Relaxed structures from a DFT study of O3 adsorbed on β-Si3N4(0001) with 6.0 NH2 and 6.0 NH per nm²

They can include metastable forms and reference structures, such as a clean host or a free molecule. Learned potentials proposed many of the starting structures, and made any amorphous part.

A slab (H45N69O3Si45), relaxed in r2SCAN+rVV10 with the first 60 atoms held:
162
Lattice="13.1581 0 0 -6.5791 11.3953 0 0 0 26" pbc="T T F"
H 10.907 0.976 5
H 6.859 1.361 5
H 1.971 1.461 5
H 4.328 4.775 5
H 0.28 5.159 5
H 8.55 5.26 5
H -2.251 8.573 5
H 6.859 8.957 5
H 1.971 9.058 5
H 4.546 1.866 5.36
H -0.657 2.727 5.36
H 9.268 3.005 5.359
H -2.033 5.664 5.36
H 5.922 6.525 5.36
H 2.689 6.803 5.359
H 4.546 9.463 5.36
H -0.657 10.323 5.36
H -3.89 10.602 5.359
N 8.772 0 6.197
Si 10.487 0.212 6.197
Si 7.731 1.379 6.197
Si 1.52 2.207 6.197
N -0.203 2.392 6.197
N 4.609 2.426 6.197
N 8.752 2.779 6.197
N 2.193 3.798 6.197
Si 3.908 4.011 6.197
Si 1.152 5.177 6.197
Si 8.099 6.006 6.197
N -1.97 6.225 6.197
N 6.376 6.191 6.197
N 2.173 6.577 6.197
N -4.386 7.597 6.197
Si -2.672 7.809 6.197
Si 7.731 8.975 6.197
Si 1.52 9.804 6.197
N -0.203 9.989 6.197
N 4.609 10.023 6.197
N -4.406 10.375 6.197
N 4.386 0 7.649
N 10.985 1.02 7.649
N 1.97 1.372 7.649
N 6.782 1.406 7.649
Si 5.059 1.591 7.649
Si -1.152 2.42 7.649
Si 9.251 3.586 7.649
N -2.193 3.799 7.649
N 4.406 4.818 7.649
N 0.203 5.205 7.649
N 8.549 5.171 7.649
Si -1.52 5.389 7.649
Si 5.427 6.218 7.649
Si 2.672 7.384 7.649
N 4.386 7.597 7.649
N -2.173 8.617 7.649
N 1.97 8.969 7.649
N 6.782 9.003 7.649
Si 5.059 9.188 7.649
Si -1.152 10.017 7.649
Si -3.908 11.183 7.649
N 8.772 0.001 9.126
Si 10.493 0.201 9.105
Si 7.739 1.39 9.104
Si 1.506 2.209 9.104
N -0.219 2.391 9.094
N 4.618 2.413 9.094
N 8.76 2.793 9.094
N 2.193 3.799 9.127
Si 3.914 3.999 9.105
Si 1.159 5.188 9.104
Si 8.085 6.006 9.105
N -1.961 6.212 9.094
N 6.36 6.189 9.094
N 2.18 6.591 9.094
N -4.386 7.597 9.127
Si -2.666 7.797 9.104
Si 7.738 8.987 9.105
Si 1.506 9.806 9.103
N -0.219 9.989 9.093
N 4.618 10.01 9.095
N -4.399 10.39 9.094
N 4.386 0.002 10.645
N 10.99 1.002 10.557
N 1.953 1.379 10.556
N 6.797 1.419 10.557
Si 5.077 1.589 10.56
Si -1.163 2.407 10.559
Si 9.246 3.601 10.56
N -2.193 3.798 10.646
N 4.411 4.799 10.556
N 0.216 5.216 10.555
N 8.532 5.175 10.556
Si -1.503 5.385 10.558
Si 5.415 6.204 10.559
Si 2.666 7.402 10.558
N 4.386 7.596 10.646
N -2.169 8.6 10.555
N 1.953 8.975 10.553
N 6.796 9.016 10.556
Si 5.076 9.182 10.559
Si -1.165 10.005 10.556
Si -3.913 11.201 10.558
N -0.156 2.42 11.937
N 4.566 2.457 11.938
N 8.753 2.724 11.939
N 6.425 6.218 11.935
N -2.015 6.253 11.936
N 2.168 6.524 11.934
N -0.156 10.018 11.931
N 4.564 10.049 11.936
N -4.408 10.324 11.937
Si 10.48 0.227 12.027
Si 7.724 1.36 12.025
Si 1.539 2.21 12.024
Si 3.898 4.029 12.028
Si 1.143 5.161 12.022
Si 8.119 6.008 12.022
Si -2.68 7.826 12.022
Si 7.723 8.961 12.024
Si 1.538 9.807 12.021
N 2.194 3.8 12.18
N -4.385 7.598 12.179
N 2.196 11.394 12.176
H 4.168 1.826 12.632
H 9.504 2.682 12.627
H -0.5 3.086 12.627
H -2.422 5.621 12.625
H 2.909 6.505 12.633
H 6.08 6.888 12.621
H 4.189 9.421 12.643
H -3.659 10.292 12.627
H -0.501 10.676 12.629
N 10.916 1.126 13.434
N 6.727 1.285 13.43
N 2.1 1.38 13.429
N 4.334 4.933 13.423
N 0.144 5.09 13.429
N 8.682 5.178 13.427
N -2.24 8.727 13.427
N 6.729 8.884 13.43
N 2.052 8.971 13.43
H 1.773 0.437 13.584
H 11.9 1.316 13.562
H 6.074 2.037 13.592
H 8.369 4.23 13.573
H 5.301 5.16 13.594
H -0.514 5.843 13.573
H 1.753 8.026 13.608
H -1.26 8.916 13.582
H 6.074 9.628 13.624
H 10.515 0.753 14.284
H 7.211 1.023 14.277
H 2.071 1.925 14.28
H 3.826 4.754 14.276
H 0.637 4.867 14.282
H 8.643 5.716 14.281
H -2.697 8.432 14.279
H 7.201 8.59 14.273
H 2.208 9.488 14.283
O 4.215 9.61 15.368
O 4.472 8.352 15.471
O 3.469 7.569 15.572

A slab (H45N69O3Si45), relaxed in r2SCAN+rVV10 with the first 60 atoms held:
162
Lattice="13.1581 0 0 -6.5791 11.3953 0 0 0 26" pbc="T T F"
H 10.907 0.976 5
H 6.859 1.361 5
H 1.971 1.461 5
H 4.328 4.775 5
H 0.28 5.159 5
H 8.55 5.26 5
H -2.251 8.573 5
H 6.859 8.957 5
H 1.971 9.058 5
H 4.546 1.866 5.36
H -0.657 2.727 5.36
H 9.268 3.005 5.359
H -2.033 5.664 5.36
H 5.922 6.525 5.36
H 2.689 6.803 5.359
H 4.546 9.463 5.36
H -0.657 10.323 5.36
H -3.89 10.602 5.359
N 8.772 0 6.197
Si 10.487 0.212 6.197
Si 7.731 1.379 6.197
Si 1.52 2.207 6.197
N -0.203 2.392 6.197
N 4.609 2.426 6.197
N 8.752 2.779 6.197
N 2.193 3.798 6.197
Si 3.908 4.011 6.197
Si 1.152 5.177 6.197
Si 8.099 6.006 6.197
N -1.97 6.225 6.197
N 6.376 6.191 6.197
N 2.173 6.577 6.197
N -4.386 7.597 6.197
Si -2.672 7.809 6.197
Si 7.731 8.975 6.197
Si 1.52 9.804 6.197
N -0.203 9.989 6.197
N 4.609 10.023 6.197
N -4.406 10.375 6.197
N 4.386 0 7.649
N 10.985 1.02 7.649
N 1.97 1.372 7.649
N 6.782 1.406 7.649
Si 5.059 1.591 7.649
Si -1.152 2.42 7.649
Si 9.251 3.586 7.649
N -2.193 3.799 7.649
N 4.406 4.818 7.649
N 0.203 5.205 7.649
N 8.549 5.171 7.649
Si -1.52 5.389 7.649
Si 5.427 6.218 7.649
Si 2.672 7.384 7.649
N 4.386 7.597 7.649
N -2.173 8.617 7.649
N 1.97 8.969 7.649
N 6.782 9.003 7.649
Si 5.059 9.188 7.649
Si -1.152 10.017 7.649
Si -3.908 11.183 7.649
N 8.772 0 9.126
Si 10.493 0.2 9.106
Si 7.738 1.389 9.106
Si 1.506 2.208 9.106
N -0.219 2.391 9.093
N 4.619 2.413 9.094
N 8.759 2.793 9.093
N 2.192 3.799 9.12
Si 3.913 3.998 9.105
Si 1.159 5.188 9.105
Si 8.086 6.007 9.105
N -1.961 6.211 9.094
N 6.36 6.191 9.093
N 2.179 6.592 9.093
N -4.385 7.597 9.126
Si -2.665 7.797 9.106
Si 7.739 8.986 9.105
Si 1.506 9.805 9.106
N -0.22 9.988 9.094
N 4.619 10.01 9.094
N -4.399 10.389 9.094
N 4.385 0.001 10.645
N 10.989 1.003 10.555
N 1.952 1.378 10.553
N 6.796 1.418 10.556
Si 5.076 1.589 10.563
Si -1.161 2.406 10.56
Si 9.246 3.603 10.559
N -2.192 3.798 10.644
N 4.411 4.802 10.551
N 0.216 5.218 10.555
N 8.533 5.176 10.555
Si -1.501 5.386 10.56
Si 5.415 6.205 10.559
Si 2.665 7.4 10.56
N 4.385 7.597 10.644
N -2.168 8.599 10.557
N 1.952 8.974 10.556
N 6.795 9.012 10.555
Si 5.076 9.183 10.559
Si -1.165 10.005 10.56
Si -3.915 11.203 10.561
N -0.153 2.411 11.935
N 4.574 2.461 11.939
N 8.751 2.726 11.936
N 6.423 6.212 11.935
N -2.011 6.253 11.939
N 2.167 6.526 11.938
N -0.157 10.016 11.938
N 4.564 10.052 11.936
N -4.413 10.321 11.933
Si 10.477 0.229 12.023
Si 7.721 1.365 12.028
Si 1.544 2.205 12.03
Si 3.9 4.028 12.023
Si 1.145 5.156 12.024
Si 8.116 6.004 12.024
Si -2.681 7.825 12.025
Si 7.722 8.957 12.023
Si 1.538 9.807 12.023
N 8.773 0.001 12.176
N 2.197 3.798 12.154
N -4.386 7.595 12.179
H 4.187 1.838 12.647
H 9.499 2.695 12.629
H -0.497 3.071 12.632
H -2.408 5.621 12.633
H 2.92 6.485 12.626
H 6.069 6.863 12.635
H 4.157 9.42 12.626
H -3.676 10.31 12.637
H -0.498 10.689 12.624
N 10.914 1.129 13.428
N 6.726 1.287 13.429
N 2.104 1.397 13.431
N 4.312 4.944 13.424
N 0.16 5.07 13.435
N 8.676 5.175 13.43
N -2.245 8.726 13.43
N 6.723 8.885 13.429
N 2.102 8.978 13.428
H 11.892 1.326 13.586
H 6.041 2.007 13.6
H 8.344 4.234 13.585
H 5.289 5.095 13.627
H -0.49 5.819 13.619
H 1.791 8.029 13.576
H -1.268 8.931 13.579
H 6.067 9.637 13.58
H 1.789 0.468 13.654
H 2.28 1.969 14.247
H 3.796 4.656 14.248
H 10.452 0.842 14.28
H 7.188 1.017 14.285
H 0.646 4.778 14.272
H 8.64 5.719 14.281
H -2.697 8.432 14.284
H 7.209 8.643 14.281
H 2.066 9.517 14.282
O 4.766 2.426 15.495
O 2.842 3.432 15.78
O 3.977 3.057 16.283

A slab (H45N69O3Si45), relaxed in r2SCAN+rVV10 with the first 60 atoms held:
162
Lattice="13.1581 0 0 -6.5791 11.3953 0 0 0 26" pbc="T T F"
H 10.907 0.976 5
H 6.859 1.361 5
H 1.971 1.461 5
H 4.328 4.775 5
H 0.28 5.159 5
H 8.55 5.26 5
H -2.251 8.573 5
H 6.859 8.957 5
H 1.971 9.058 5
H 4.546 1.866 5.36
H -0.657 2.727 5.36
H 9.268 3.005 5.359
H -2.033 5.664 5.36
H 5.922 6.525 5.36
H 2.689 6.803 5.359
H 4.546 9.463 5.36
H -0.657 10.323 5.36
H -3.89 10.602 5.359
N 8.772 0 6.197
Si 10.487 0.212 6.197
Si 7.731 1.379 6.197
Si 1.52 2.207 6.197
N -0.203 2.392 6.197
N 4.609 2.426 6.197
N 8.752 2.779 6.197
N 2.193 3.798 6.197
Si 3.908 4.011 6.197
Si 1.152 5.177 6.197
Si 8.099 6.006 6.197
N -1.97 6.225 6.197
N 6.376 6.191 6.197
N 2.173 6.577 6.197
N -4.386 7.597 6.197
Si -2.672 7.809 6.197
Si 7.731 8.975 6.197
Si 1.52 9.804 6.197
N -0.203 9.989 6.197
N 4.609 10.023 6.197
N -4.406 10.375 6.197
N 4.386 0 7.649
N 10.985 1.02 7.649
N 1.97 1.372 7.649
N 6.782 1.406 7.649
Si 5.059 1.591 7.649
Si -1.152 2.42 7.649
Si 9.251 3.586 7.649
N -2.193 3.799 7.649
N 4.406 4.818 7.649
N 0.203 5.205 7.649
N 8.549 5.171 7.649
Si -1.52 5.389 7.649
Si 5.427 6.218 7.649
Si 2.672 7.384 7.649
N 4.386 7.597 7.649
N -2.173 8.617 7.649
N 1.97 8.969 7.649
N 6.782 9.003 7.649
Si 5.059 9.188 7.649
Si -1.152 10.017 7.649
Si -3.908 11.183 7.649
N 8.773 -0.001 9.124
Si 10.493 0.2 9.105
Si 7.739 1.389 9.105
Si 1.506 2.208 9.106
N -0.22 2.391 9.094
N 4.618 2.414 9.095
N 8.759 2.792 9.094
N 2.191 3.798 9.124
Si 3.912 3.999 9.103
Si 1.158 5.188 9.105
Si 8.086 6.007 9.106
N -1.961 6.211 9.095
N 6.361 6.19 9.093
N 2.179 6.591 9.093
N -4.385 7.598 9.126
Si -2.665 7.797 9.106
Si 7.739 8.987 9.105
Si 1.506 9.805 9.104
N -0.22 9.987 9.094
N 4.619 10.01 9.094
N -4.399 10.39 9.095
N 4.405 4.806 10.549
N 4.386 0.002 10.648
N 10.989 1.002 10.555
N 1.954 1.379 10.556
N 6.797 1.412 10.554
Si 5.079 1.59 10.562
Si -1.162 2.406 10.561
Si 9.244 3.601 10.56
N 10.965 3.796 10.647
N 0.215 5.217 10.556
N 8.533 5.176 10.556
Si -1.505 5.384 10.56
Si 5.414 6.207 10.557
Si 2.666 7.401 10.558
N 4.384 7.598 10.644
N -2.168 8.599 10.557
N 1.952 8.973 10.554
N 6.795 9.013 10.555
Si 5.076 9.184 10.559
Si -1.164 10.005 10.561
Si -3.913 11.202 10.562
N -0.151 2.412 11.936
N 4.585 2.471 11.936
N 8.742 2.727 11.936
N 6.419 6.212 11.934
N -2.018 6.251 11.939
N 2.167 6.526 11.936
N -0.157 10.013 11.939
N 4.565 10.052 11.936
N -4.412 10.32 11.935
Si 10.476 0.229 12.023
Si 7.718 1.362 12.027
Si 1.545 2.206 12.031
Si 3.901 4.031 12.018
Si 1.143 5.158 12.022
Si 8.113 6.002 12.026
Si -2.684 7.824 12.024
Si 7.721 8.956 12.023
Si 1.538 9.806 12.021
N 8.773 -0.001 12.173
N 2.197 3.799 12.172
N 8.77 7.593 12.178
H 9.477 2.715 12.642
H -0.501 3.068 12.632
H -2.426 5.618 12.627
H 2.917 6.495 12.626
H 6.069 6.865 12.633
H 4.16 9.42 12.626
H -3.669 10.297 12.632
H -0.494 10.694 12.621
H 4.249 1.85 12.67
N 10.914 1.128 13.428
N 6.728 1.264 13.433
N 2.101 1.386 13.432
N 4.314 4.956 13.419
N 0.148 5.082 13.428
N 8.665 5.173 13.436
N -2.248 8.726 13.428
N 6.722 8.884 13.428
N 2.102 8.976 13.427
H 1.794 0.448 13.63
H 11.892 1.317 13.589
H 8.291 4.249 13.6
H 5.292 5.105 13.627
H -0.515 5.826 13.587
H 1.777 8.032 13.579
H -1.271 8.938 13.572
H 6.067 9.636 13.583
H 6.121 2.036 13.671
H 3.809 4.664 14.244
H 10.444 0.851 14.278
H 7.231 0.965 14.258
H 2.257 1.931 14.267
H 0.623 4.814 14.278
H 8.602 5.726 14.281
H -2.693 8.425 14.284
H 7.203 8.631 14.28
H 2.067 9.519 14.278
O 4.478 2.731 15.383
O 6.377 3.811 15.471
O 5.282 3.48 16.058

A slab (H45N69O3Si45), relaxed in r2SCAN+rVV10 with the first 60 atoms held:
162
Lattice="13.1581 0 0 -6.5791 11.3953 0 0 0 26" pbc="T T F"
H 10.907 0.976 5
H 6.859 1.361 5
H 1.971 1.461 5
H 4.328 4.775 5
H 0.28 5.159 5
H 8.55 5.26 5
H -2.251 8.573 5
H 6.859 8.957 5
H 1.971 9.058 5
H 4.546 1.866 5.36
H -0.657 2.727 5.36
H 9.268 3.005 5.359
H -2.033 5.664 5.36
H 5.922 6.525 5.36
H 2.689 6.803 5.359
H 4.546 9.463 5.36
H -0.657 10.323 5.36
H -3.89 10.602 5.359
N 8.772 0 6.197
Si 10.487 0.212 6.197
Si 7.731 1.379 6.197
Si 1.52 2.207 6.197
N -0.203 2.392 6.197
N 4.609 2.426 6.197
N 8.752 2.779 6.197
N 2.193 3.798 6.197
Si 3.908 4.011 6.197
Si 1.152 5.177 6.197
Si 8.099 6.006 6.197
N -1.97 6.225 6.197
N 6.376 6.191 6.197
N 2.173 6.577 6.197
N -4.386 7.597 6.197
Si -2.672 7.809 6.197
Si 7.731 8.975 6.197
Si 1.52 9.804 6.197
N -0.203 9.989 6.197
N 4.609 10.023 6.197
N -4.406 10.375 6.197
N 4.386 0 7.649
N 10.985 1.02 7.649
N 1.97 1.372 7.649
N 6.782 1.406 7.649
Si 5.059 1.591 7.649
Si -1.152 2.42 7.649
Si 9.251 3.586 7.649
N -2.193 3.799 7.649
N 4.406 4.818 7.649
N 0.203 5.205 7.649
N 8.549 5.171 7.649
Si -1.52 5.389 7.649
Si 5.427 6.218 7.649
Si 2.672 7.384 7.649
N 4.386 7.597 7.649
N -2.173 8.617 7.649
N 1.97 8.969 7.649
N 6.782 9.003 7.649
Si 5.059 9.188 7.649
Si -1.152 10.017 7.649
Si -3.908 11.183 7.649
N 8.77 0 9.128
Si 10.491 0.199 9.102
Si 7.737 1.39 9.103
Si 1.503 2.207 9.1
N -0.222 2.392 9.097
N 4.619 2.416 9.102
N 8.758 2.792 9.099
N 2.191 3.797 9.113
Si 3.908 3.999 9.092
Si 1.158 5.186 9.098
Si 8.09 6.006 9.101
N -1.965 6.212 9.093
N 6.363 6.186 9.097
N 2.184 6.587 9.095
N -4.386 7.597 9.127
Si -2.666 7.8 9.101
Si 7.74 8.986 9.102
Si 1.507 9.804 9.101
N -0.219 9.992 9.095
N 4.617 10.008 9.097
N -4.396 10.388 9.096
N 1.954 1.375 10.548
N 4.399 4.812 10.545
N 0.21 5.212 10.545
N -2.175 8.612 10.549
N 1.966 8.971 10.55
N 10.982 1.004 10.555
N 6.793 1.418 10.559
Si 5.077 1.598 10.57
Si -1.166 2.405 10.561
Si 9.241 3.598 10.565
N 8.544 5.178 10.553
Si -1.507 5.388 10.555
Si 5.429 6.201 10.562
Si 2.674 7.396 10.555
N 6.796 9.007 10.555
Si 5.079 9.181 10.559
Si -1.163 10.012 10.557
Si -3.914 11.199 10.56
N 4.386 0.011 10.665
N 10.961 3.797 10.663
N 4.395 7.59 10.662
N -0.166 2.387 11.946
N 6.435 6.157 11.949
N -1.991 6.272 11.934
N 2.161 6.519 11.931
N -0.152 9.996 11.932
N 4.576 10.051 11.942
N -4.425 10.334 11.941
Si 10.481 0.224 12.018
Si 7.714 1.344 12.026
Si 1.529 2.193 12.016
N 4.599 2.485 11.974
N 8.725 2.732 11.958
Si 3.855 4.016 11.969
Si 1.133 5.153 12.007
Si 8.14 6.012 12.017
Si -2.676 7.838 12.016
Si 7.718 8.961 12.023
Si 1.543 9.797 12.013
N 2.173 3.787 12.098
N -4.382 7.605 12.172
N 2.2 11.388 12.169
H 4.146 1.857 12.641
H 9.499 2.654 12.619
H -0.499 3.059 12.638
H -2.396 5.642 12.625
H 4.176 9.417 12.632
H -3.684 10.316 12.64
H -0.481 10.674 12.621
H 2.845 6.574 12.678
H 6.047 6.737 12.69
O 4.273 4.958 13.34
N 10.897 1.132 13.429
N 6.725 1.187 13.429
N 2.139 1.429 13.427
N 0.17 5.059 13.435
N 8.761 5.224 13.419
N -2.249 8.738 13.427
N 6.729 8.877 13.437
N 2.098 8.974 13.43
H 6.438 3.887 13.511
H 11.873 1.333 13.59
H 8.615 4.249 13.615
H -0.473 5.815 13.618
H 1.721 8.057 13.619
H -1.273 8.94 13.583
H 6.076 9.632 13.591
H 1.828 0.512 13.701
H 5.972 1.815 13.659
H 2.336 2.039 14.208
H 8.898 5.78 14.249
H 10.439 0.825 14.276
H 7.217 0.902 14.264
H 0.701 4.813 14.261
H -2.711 8.448 14.277
H 7.237 8.658 14.283
H 2.093 9.543 14.265
O 3.753 4.226 14.4
N 6.249 4.117 14.49
H 6.406 5.094 14.734
O 5.317 3.509 15.078

A slab (H45N69O3Si45), relaxed in r2SCAN+rVV10 with the first 60 atoms held:
162
Lattice="13.1581 0 0 -6.5791 11.3953 0 0 0 26" pbc="T T F"
H 10.907 0.976 5
H 6.859 1.361 5
H 1.971 1.461 5
H 4.328 4.775 5
H 0.28 5.159 5
H 8.55 5.26 5
H -2.251 8.573 5
H 6.859 8.957 5
H 1.971 9.058 5
H 4.546 1.866 5.36
H -0.657 2.727 5.36
H 9.268 3.005 5.359
H -2.033 5.664 5.36
H 5.922 6.525 5.36
H 2.689 6.803 5.359
H 4.546 9.463 5.36
H -0.657 10.323 5.36
H -3.89 10.602 5.359
N 8.772 0 6.197
Si 10.487 0.212 6.197
Si 7.731 1.379 6.197
Si 1.52 2.207 6.197
N -0.203 2.392 6.197
N 4.609 2.426 6.197
N 8.752 2.779 6.197
N 2.193 3.798 6.197
Si 3.908 4.011 6.197
Si 1.152 5.177 6.197
Si 8.099 6.006 6.197
N -1.97 6.225 6.197
N 6.376 6.191 6.197
N 2.173 6.577 6.197
N -4.386 7.597 6.197
Si -2.672 7.809 6.197
Si 7.731 8.975 6.197
Si 1.52 9.804 6.197
N -0.203 9.989 6.197
N 4.609 10.023 6.197
N -4.406 10.375 6.197
N 4.386 0 7.649
N 10.985 1.02 7.649
N 1.97 1.372 7.649
N 6.782 1.406 7.649
Si 5.059 1.591 7.649
Si -1.152 2.42 7.649
Si 9.251 3.586 7.649
N -2.193 3.799 7.649
N 4.406 4.818 7.649
N 0.203 5.205 7.649
N 8.549 5.171 7.649
Si -1.52 5.389 7.649
Si 5.427 6.218 7.649
Si 2.672 7.384 7.649
N 4.386 7.597 7.649
N -2.173 8.617 7.649
N 1.97 8.969 7.649
N 6.782 9.003 7.649
Si 5.059 9.188 7.649
Si -1.152 10.017 7.649
Si -3.908 11.183 7.649
N 8.772 -0.001 9.125
Si 10.493 0.2 9.106
Si 7.738 1.389 9.107
Si 1.506 2.208 9.106
N -0.22 2.391 9.093
N 4.619 2.413 9.095
N 8.759 2.792 9.093
N 2.192 3.798 9.122
Si 3.913 3.999 9.106
Si 1.159 5.188 9.106
Si 8.086 6.008 9.106
N -1.961 6.212 9.094
N 6.36 6.19 9.092
N 2.18 6.591 9.093
N -4.385 7.597 9.126
Si -2.665 7.797 9.107
Si 7.739 8.986 9.106
Si 1.506 9.805 9.106
N -0.22 9.988 9.094
N 4.619 10.01 9.093
N -4.398 10.389 9.093
N 4.386 0.002 10.644
N 10.989 1.003 10.555
N 1.951 1.376 10.553
N 6.796 1.418 10.557
Si 5.078 1.59 10.564
Si -1.163 2.407 10.56
Si 9.246 3.603 10.559
N -2.192 3.799 10.643
N 4.411 4.801 10.552
N 0.217 5.218 10.555
N 8.533 5.176 10.555
Si -1.501 5.386 10.561
Si 5.415 6.205 10.558
Si 2.665 7.401 10.561
N 4.385 7.597 10.643
N -2.167 8.599 10.557
N 1.951 8.973 10.556
N 6.795 9.014 10.555
Si 5.077 9.183 10.56
Si -1.164 10.005 10.561
Si -3.914 11.201 10.56
N -0.155 2.415 11.935
N 4.571 2.459 11.941
N 8.75 2.727 11.935
N 6.425 6.218 11.931
N -2.011 6.253 11.939
N 2.169 6.525 11.938
N -0.157 10.018 11.938
N 4.564 10.052 11.936
N -4.408 10.318 11.932
Si 10.477 0.229 12.024
Si 7.721 1.365 12.029
Si 1.541 2.204 12.029
Si 3.9 4.03 12.027
Si 1.145 5.157 12.025
Si 8.117 6.005 12.025
Si -2.68 7.824 12.027
Si 7.723 8.956 12.024
Si 1.538 9.806 12.024
N 8.772 0.001 12.174
N 2.196 3.796 12.158
N -4.384 7.595 12.178
H 4.181 1.829 12.641
H 9.493 2.702 12.632
H -0.498 3.078 12.629
H -2.409 5.621 12.633
H 2.923 6.48 12.625
H 6.071 6.866 12.633
H 4.16 9.421 12.627
H -3.669 10.302 12.633
H -0.499 10.688 12.626
N 10.913 1.13 13.428
N 6.731 1.289 13.436
N 2.097 1.381 13.426
N 4.323 4.945 13.419
N 0.158 5.07 13.435
N 8.673 5.176 13.432
N -2.244 8.726 13.43
N 6.725 8.886 13.428
N 2.103 8.978 13.427
H 1.771 0.445 13.608
H 11.89 1.328 13.586
H 6.102 2.055 13.632
H 8.328 4.24 13.592
H 5.302 5.114 13.598
H -0.491 5.82 13.618
H 1.797 8.028 13.577
H -1.267 8.929 13.583
H 6.068 9.637 13.583
H 10.449 0.848 14.28
H 7.219 1.024 14.28
H 2.18 1.936 14.269
H 3.847 4.669 14.273
H 0.648 4.785 14.272
H 8.631 5.723 14.281
H -2.7 8.437 14.283
H 7.202 8.63 14.281
H 2.074 9.516 14.282
O 3.141 3.268 15.633
O 4.225 2.545 15.667
O 5.335 3.191 15.676

A slab (H45N69O3Si45), relaxed in r2SCAN+rVV10 with the first 60 atoms held:
162
Lattice="13.1581 0 0 -6.5791 11.3953 0 0 0 26" pbc="T T F"
H 10.907 0.976 5
H 6.859 1.361 5
H 1.971 1.461 5
H 4.328 4.775 5
H 0.28 5.159 5
H 8.55 5.26 5
H -2.251 8.573 5
H 6.859 8.957 5
H 1.971 9.058 5
H 4.546 1.866 5.36
H -0.657 2.727 5.36
H 9.268 3.005 5.359
H -2.033 5.664 5.36
H 5.922 6.525 5.36
H 2.689 6.803 5.359
H 4.546 9.463 5.36
H -0.657 10.323 5.36
H -3.89 10.602 5.359
N 8.772 0 6.197
Si 10.487 0.212 6.197
Si 7.731 1.379 6.197
Si 1.52 2.207 6.197
N -0.203 2.392 6.197
N 4.609 2.426 6.197
N 8.752 2.779 6.197
N 2.193 3.798 6.197
Si 3.908 4.011 6.197
Si 1.152 5.177 6.197
Si 8.099 6.006 6.197
N -1.97 6.225 6.197
N 6.376 6.191 6.197
N 2.173 6.577 6.197
N -4.386 7.597 6.197
Si -2.672 7.809 6.197
Si 7.731 8.975 6.197
Si 1.52 9.804 6.197
N -0.203 9.989 6.197
N 4.609 10.023 6.197
N -4.406 10.375 6.197
N 4.386 0 7.649
N 10.985 1.02 7.649
N 1.97 1.372 7.649
N 6.782 1.406 7.649
Si 5.059 1.591 7.649
Si -1.152 2.42 7.649
Si 9.251 3.586 7.649
N -2.193 3.799 7.649
N 4.406 4.818 7.649
N 0.203 5.205 7.649
N 8.549 5.171 7.649
Si -1.52 5.389 7.649
Si 5.427 6.218 7.649
Si 2.672 7.384 7.649
N 4.386 7.597 7.649
N -2.173 8.617 7.649
N 1.97 8.969 7.649
N 6.782 9.003 7.649
Si 5.059 9.188 7.649
Si -1.152 10.017 7.649
Si -3.908 11.183 7.649
N 8.772 -0.001 9.124
Si 10.492 0.201 9.107
Si 7.738 1.389 9.108
Si 1.507 2.209 9.107
N -0.22 2.391 9.092
N 4.619 2.413 9.094
N 8.759 2.793 9.093
N 2.192 3.799 9.117
Si 3.912 3.999 9.106
Si 1.159 5.187 9.106
Si 8.086 6.008 9.106
N -1.962 6.211 9.094
N 6.361 6.191 9.092
N 2.179 6.592 9.093
N -4.385 7.597 9.125
Si -2.665 7.797 9.107
Si 7.739 8.986 9.106
Si 1.506 9.805 9.107
N -0.22 9.987 9.094
N 4.619 10.01 9.093
N -4.399 10.389 9.093
N 4.41 4.803 10.55
N 4.386 0.001 10.644
N 10.988 1.003 10.555
N 1.953 1.378 10.551
N 6.796 1.417 10.556
Si 5.077 1.59 10.565
Si -1.161 2.406 10.562
Si 9.246 3.603 10.561
N -2.192 3.798 10.644
N 0.216 5.217 10.554
N 8.534 5.176 10.555
Si -1.501 5.385 10.562
Si 5.414 6.204 10.559
Si 2.665 7.4 10.562
N 4.385 7.597 10.643
N -2.168 8.599 10.557
N 1.952 8.974 10.556
N 6.795 9.012 10.555
Si 5.076 9.183 10.56
Si -1.165 10.005 10.562
Si -3.915 11.204 10.562
N -0.153 2.408 11.935
N 4.577 2.463 11.94
N 8.748 2.727 11.937
N 6.423 6.211 11.934
N -2.01 6.255 11.938
N 2.166 6.526 11.938
N -0.157 10.014 11.938
N 4.565 10.053 11.936
N -4.415 10.322 11.932
Si 10.477 0.23 12.025
Si 7.719 1.365 12.031
Si 1.545 2.204 12.032
Si 3.901 4.03 12.025
Si 1.146 5.155 12.025
Si 8.117 6.005 12.025
Si -2.68 7.825 12.027
Si 7.722 8.957 12.025
Si 1.538 9.806 12.025
N 2.197 3.797 12.145
N 8.772 0.001 12.174
N -4.385 7.595 12.177
H 9.493 2.7 12.632
H -0.497 3.064 12.635
H -2.4 5.623 12.637
H 2.921 6.478 12.625
H 6.066 6.853 12.639
H 4.16 9.422 12.627
H -3.683 10.319 12.641
H -0.497 10.688 12.623
H 4.198 1.843 12.655
N 10.912 1.13 13.429
N 6.727 1.279 13.431
N 2.108 1.403 13.431
N 4.304 4.95 13.423
N 0.163 5.064 13.436
N 8.675 5.176 13.431
N -2.246 8.726 13.431
N 6.724 8.885 13.43
N 2.105 8.979 13.427
H 11.889 1.325 13.591
H 6.044 1.997 13.623
H 8.34 4.237 13.591
H 5.282 5.092 13.628
H -0.479 5.817 13.631
H 1.801 8.029 13.579
H -1.27 8.931 13.586
H 6.07 9.639 13.585
H 1.788 0.479 13.667
H 2.307 1.979 14.241
H 3.796 4.638 14.245
H 10.444 0.852 14.279
H 7.184 0.982 14.281
H 0.652 4.763 14.269
H 8.647 5.723 14.281
H -2.707 8.444 14.284
H 7.206 8.635 14.281
H 2.08 9.517 14.282
O 4.722 2.372 15.496
O 2.813 3.438 15.724
O 3.931 3.033 16.264
